Relaxed crystal structures

BaTb2Te4 (Pnma), relaxed in r2SCAN:
{"group": "Pnma", "cell": {"a": 13.815, "b": 4.49, "c": 16.304}, "sites": [["Ba", "4c", 0.2387, 0.25, 0.169], ["Tb", "4c", 0.0591, 0.25, 0.3903], ["Tb", "4c", 0.0817, 0.25, 0.9034], ["Te", "4c", 0.0905, 0.25, 0.5763], ["Te", "4c", 0.2958, 0.25, 0.8383], ["Te", "4c", 0.3732, 0.25, 0.5292], ["Te", "4c", 0.4722, 0.25, 0.2842]]}
